Relaxed structures: Ag3Ga2AlSeS5

In Ag3Ga2AlSeS5, every Al atom was replaced by Fe or In. Each began in the structure of Ag3Ga2AlSeS5, and the atoms and the lattice relaxed within its symmetry.

Ag3Ga2AlSeS5 (P1), relaxed in HSE06 (VASP):
24
Lattice="-0.0001 -5.7937 -0.0149 -5.7942 -0.0001 -0.0116 2.8646 -2.9387 -15.8036" pbc="T T T"
S -1.275 -7.293 -14.522
S 1.102 -4.368 -14.51
Ag -2.887 -5.72 -13.273
Al -0.091 -2.941 -13.223
Se 1.406 -7.45 -11.897
S -1.477 -4.119 -11.88
Ag -0.078 -5.743 -10.492
Ga -2.893 -2.933 -10.518
S -1.684 -7.29 -9.216
S -4.099 -4.387 -9.222
Ga -2.911 -5.85 -7.922
Ag -0.009 -2.962 -7.909
S -1.454 -4.653 -6.617
S -4.357 -1.275 -6.617
Ga -0.005 -5.857 -5.313
Ag -2.811 -2.88 -5.337
Se -4.53 -4.362 -3.943
S -1.198 -1.479 -3.94
Ag -2.814 -5.87 -2.57
Al -0.027 -2.868 -2.594
S -1.46 -4.065 -1.318
S -4.386 -1.689 -1.311
Ag -0.046 -5.792 -0.015
Ga -2.937 -2.902 -0.013

Ag3Ga2FeSeS5 (P1), spin-polarized, relaxed in PBEsol (VASP):
24
Lattice="0.0002 -5.6404 -0.0071 -5.6408 0.0002 -0.0037 2.8106 -2.8396 -15.9307" pbc="T T T"
S -1.278 -7.081 -14.623
S 1.163 -4.241 -14.614
Ag -2.774 -5.549 -13.362
Fe -0.089 -2.869 -13.363
Se 1.35 -7.2 -12.02
S -1.408 -4.035 -11.967
Ag -0.07 -5.575 -10.56
Ga -2.814 -2.837 -10.624
S -1.579 -7.08 -9.283
S 1.6 -4.246 -9.282
Ga -2.829 -5.677 -7.974
Ag -0.011 -2.869 -7.968
S -1.406 -4.457 -6.655
S -4.24 -1.279 -6.663
Ag -2.736 -2.784 -5.38
Ga 0.004 -5.684 -5.318
S -1.196 -1.451 -3.971
Se -4.363 -4.209 -3.925
Ag -2.715 -5.726 -2.585
Fe -0.036 -2.771 -2.573
S -1.403 -4.03 -1.322
S -4.244 -1.589 -1.323
Ga -2.846 -2.839 -0.005
Ag -0.032 -0.02 -0.001

Ag3Ga2InSeS5 (P1), relaxed in PBEsol (VASP):
24
Lattice="0.0002 -5.7382 -0.0068 -5.7386 0.0002 -0.012 2.8366 -2.887 -16.3264" pbc="T T T"
S -1.407 -7.106 -15.06
S 1.247 -4.404 -15.035
Ag -2.833 -5.637 -13.649
In -0.07 -2.87 -13.6
Se 1.474 -7.207 -12.099
S -1.539 -4.189 -12.099
Ga -2.872 -2.895 -10.763
Ag -0.107 -5.656 -10.681
S -1.627 -7.216 -9.451
S 1.624 -4.321 -9.448
Ga -2.897 -5.785 -8.177
Ag -0.033 -2.934 -8.169
S -1.446 -4.553 -6.886
S -4.341 -1.304 -6.905
Ag -2.788 -2.818 -5.662
Ga -0.02 -5.796 -5.583
Se -4.335 -4.404 -4.248
S -1.317 -1.391 -4.243
Ag -2.766 -5.831 -2.704
In -0.001 -2.856 -2.737
S -1.537 -4.174 -1.305
S -4.239 -1.52 -1.291
Ga -2.905 -2.872 -0.01
Ag -0.054 -0.005 0

Ag3Ga2InSeS5 (P1), relaxed in HSE06 (VASP):
24
Lattice="-0.0001 -5.8449 -0.0085 -5.8451 -0.0001 -0.0128 2.8869 -2.9454 -16.3142" pbc="T T T"
S -1.374 -7.238 -15.04
S 1.222 -4.484 -15.025
Ag -2.909 -5.765 -13.626
In -0.072 -2.934 -13.59
Se 1.498 -7.414 -12.09
S -1.569 -4.223 -12.094
Ag -0.101 -5.781 -10.695
Ga -2.92 -2.959 -10.746
S -4.146 -4.41 -9.456
S -1.709 -7.355 -9.443
Ga -2.95 -5.893 -8.173
Ag -0.018 -2.979 -8.163
S -1.47 -4.684 -6.891
S -4.414 -1.276 -6.894
Ga -0.026 -5.905 -5.59
Ag -2.844 -2.887 -5.639
Se -4.485 -4.479 -4.249
S -1.293 -1.412 -4.238
Ag -2.841 -5.919 -2.719
In -0.007 -2.904 -2.734
S -1.566 -4.199 -1.31
S -4.319 -1.604 -1.297
Ag -0.043 -5.836 -0.009
Ga -2.953 -2.922 -0.011
